Relaxed structures: Fm-3m Pt(100) on Immm RbO(011)

10 cells of Pt(100) on 4 of RbO(011), with [010] along [3-11]; the film is strained by +0.8% and −2.3% in the plane and +1.3% along its normal. The learned potential PET-MAD placed the film on the substrate, for up to three pairs of terminations. DFT then relaxed up to 6 Å on each side of the interface, with the rest of the substrate held and the rest of the film rigid, and the same atoms of each slab alone.

The interface (O32Pt60Rb32), relaxed in r2SCAN+rVV10:
124
Lattice="-6.21 4.6033 0 -4.14 -9.2067 0 0 0 43.2" pbc="T T F"
Rb -4.153 -7.579 7.029
Rb -6.223 -2.975 7.029
Rb -2.083 -2.975 7.029
Rb -4.153 1.628 7.029
O -8.296 -4.752 7.584
O -4.156 -4.752 7.584
O -6.226 -0.148 7.584
O -2.086 -0.148 7.584
O -8.297 -3.763 8.732
O -4.157 -3.763 8.732
O -6.228 0.84 8.732
O -2.087 0.84 8.732
Rb -6.222 -5.559 9.274
Rb -8.292 -0.956 9.274
Rb -4.152 -0.956 9.274
Rb -6.222 3.648 9.274
Rb -8.28 -3.698 11.595
Rb -4.14 -3.698 11.595
Rb -6.21 0.906 11.595
Rb -2.07 0.906 11.595
O -6.21 -5.503 12.132
O -8.28 -0.9 12.132
O -4.14 -0.9 12.132
O -6.21 3.704 12.132
O -4.14 -9.127 13.288
O -6.21 -4.523 13.288
O -2.07 -4.524 13.288
O -4.14 0.08 13.288
Rb -4.14 -6.329 13.824
Rb -6.21 -1.726 13.824
Rb -2.07 -1.725 13.824
Rb -4.14 2.878 13.824
Rb -4.14 -9.058 16.136
Rb -6.21 -4.454 16.136
Rb -2.07 -4.454 16.136
Rb -4.14 0.149 16.136
O -4.14 -6.26 16.673
O -6.21 -1.656 16.673
O -2.07 -1.656 16.673
O -4.14 2.947 16.673
O -8.28 -5.28 17.829
O -4.14 -5.28 17.829
O -6.21 -0.677 17.829
O -2.07 -0.677 17.829
Rb -6.212 -7.085 18.382
Rb -8.278 -2.482 18.38
Rb -4.137 -2.479 18.376
Rb -6.21 2.125 18.381
Rb -8.276 -5.2 20.745
Rb -4.14 -5.198 20.715
Rb -6.183 -0.598 20.72
Rb -2.052 -0.597 20.748
O -6.204 -7.044 21.228
O -8.268 -2.435 21.217
O -4.124 -2.446 21.207
O -6.192 2.157 21.221
O -8.266 -1.417 22.246
O -6.203 -6.043 22.27
O -4.121 -1.465 22.267
O -6.197 3.134 22.284
Rb -4.117 -7.756 23.203
Rb -6.209 -3.19 23.2
Rb -2.05 -3.25 23.188
Rb -4.125 1.386 23.246
Pt -7.213 -6.262 26.315
Pt -4.523 -5.803 26.321
Pt -7.637 -3.511 26.34
Pt -4.932 -3.051 26.348
Pt -8.046 -0.755 26.312
Pt -5.354 -0.293 26.309
Pt -2.657 0.173 26.325
Pt -5.772 2.473 26.314
Pt -4.112 -8.586 26.373
Pt -2.25 -2.577 26.375
Pt -5.67 -7.414 28.273
Pt -8.763 -5.133 28.281
Pt -6.076 -4.658 28.278
Pt -3.382 -4.206 28.283
Pt -9.185 -2.355 28.28
Pt -6.496 -1.898 28.273
Pt -3.809 -1.425 28.283
Pt -1.109 -0.98 28.295
Pt -6.898 0.855 28.27
Pt -4.216 1.326 28.259
Pt -4.111 -8.574 30.245
Pt -7.215 -6.271 30.246
Pt -4.525 -5.81 30.249
Pt -7.631 -3.511 30.248
Pt -4.94 -3.046 30.248
Pt -2.248 -2.59 30.246
Pt -8.042 -0.749 30.248
Pt -5.354 -0.286 30.245
Pt -2.665 0.18 30.249
Pt -5.764 2.469 30.249
Pt -5.663 -7.423 32.225
Pt -8.768 -5.121 32.225
Pt -6.077 -4.66 32.225
Pt -3.386 -4.2 32.225
Pt -9.182 -2.359 32.225
Pt -6.491 -1.899 32.225
Pt -3.8 -1.438 32.225
Pt -1.109 -0.978 32.225
Pt -6.905 0.864 32.225
Pt -4.214 1.324 32.225
Pt -4.111 -8.575 34.21
Pt -7.216 -6.273 34.21
Pt -4.525 -5.813 34.21
Pt -7.63 -3.511 34.21
Pt -4.939 -3.051 34.21
Pt -2.248 -2.59 34.21
Pt -8.044 -0.749 34.21
Pt -5.353 -0.289 34.21
Pt -2.662 0.172 34.21
Pt -5.767 2.473 34.21
Pt -5.663 -7.422 36.146
Pt -8.769 -5.12 36.146
Pt -6.077 -4.66 36.146
Pt -3.386 -4.2 36.146
Pt -9.182 -2.358 36.146
Pt -6.492 -1.898 36.146
Pt -3.801 -1.438 36.146
Pt -1.109 -0.977 36.146
Pt -6.905 0.864 36.146
Pt -4.215 1.324 36.146

The strained slab of Fm-3m Pt(100) alone (Pt60), relaxed in r2SCAN+rVV10:
60
Lattice="-6.21 4.6033 0 -4.14 -9.2067 0 0 0 23.04" pbc="T T F"
Pt -4.11 -8.573 6.624
Pt -7.215 -6.271 6.624
Pt -4.524 -5.811 6.624
Pt -7.629 -3.509 6.624
Pt -4.938 -3.049 6.624
Pt -2.247 -2.588 6.624
Pt -8.043 -0.747 6.624
Pt -5.352 -0.286 6.624
Pt -2.661 0.174 6.624
Pt -5.766 2.475 6.624
Pt -5.663 -7.423 8.56
Pt -8.768 -5.121 8.56
Pt -6.077 -4.661 8.56
Pt -3.386 -4.201 8.56
Pt -9.182 -2.359 8.56
Pt -6.491 -1.899 8.56
Pt -3.8 -1.438 8.56
Pt -1.109 -0.978 8.56
Pt -6.905 0.863 8.56
Pt -4.214 1.324 8.56
Pt -4.111 -8.575 10.527
Pt -7.216 -6.274 10.527
Pt -4.525 -5.813 10.527
Pt -7.63 -3.512 10.527
Pt -4.939 -3.051 10.527
Pt -2.248 -2.591 10.527
Pt -8.044 -0.749 10.527
Pt -5.353 -0.289 10.527
Pt -2.662 0.171 10.527
Pt -5.767 2.473 10.527
Pt -5.664 -7.425 12.509
Pt -8.769 -5.124 12.509
Pt -6.078 -4.663 12.509
Pt -3.387 -4.203 12.509
Pt -9.183 -2.362 12.509
Pt -6.492 -1.901 12.509
Pt -3.801 -1.441 12.509
Pt -1.11 -0.981 12.509
Pt -6.906 0.861 12.509
Pt -4.215 1.321 12.509
Pt -4.112 -8.578 14.494
Pt -7.217 -6.276 14.494
Pt -4.526 -5.815 14.494
Pt -7.631 -3.514 14.494
Pt -4.94 -3.053 14.494
Pt -2.249 -2.593 14.494
Pt -8.045 -0.752 14.494
Pt -5.354 -0.291 14.494
Pt -2.663 0.169 14.494
Pt -5.768 2.471 14.494
Pt -5.664 -7.425 16.43
Pt -8.769 -5.123 16.43
Pt -6.078 -4.663 16.43
Pt -3.387 -4.203 16.43
Pt -9.183 -2.361 16.43
Pt -6.492 -1.901 16.43
Pt -3.801 -1.441 16.43
Pt -1.11 -0.98 16.43
Pt -6.906 0.861 16.43
Pt -4.215 1.321 16.43
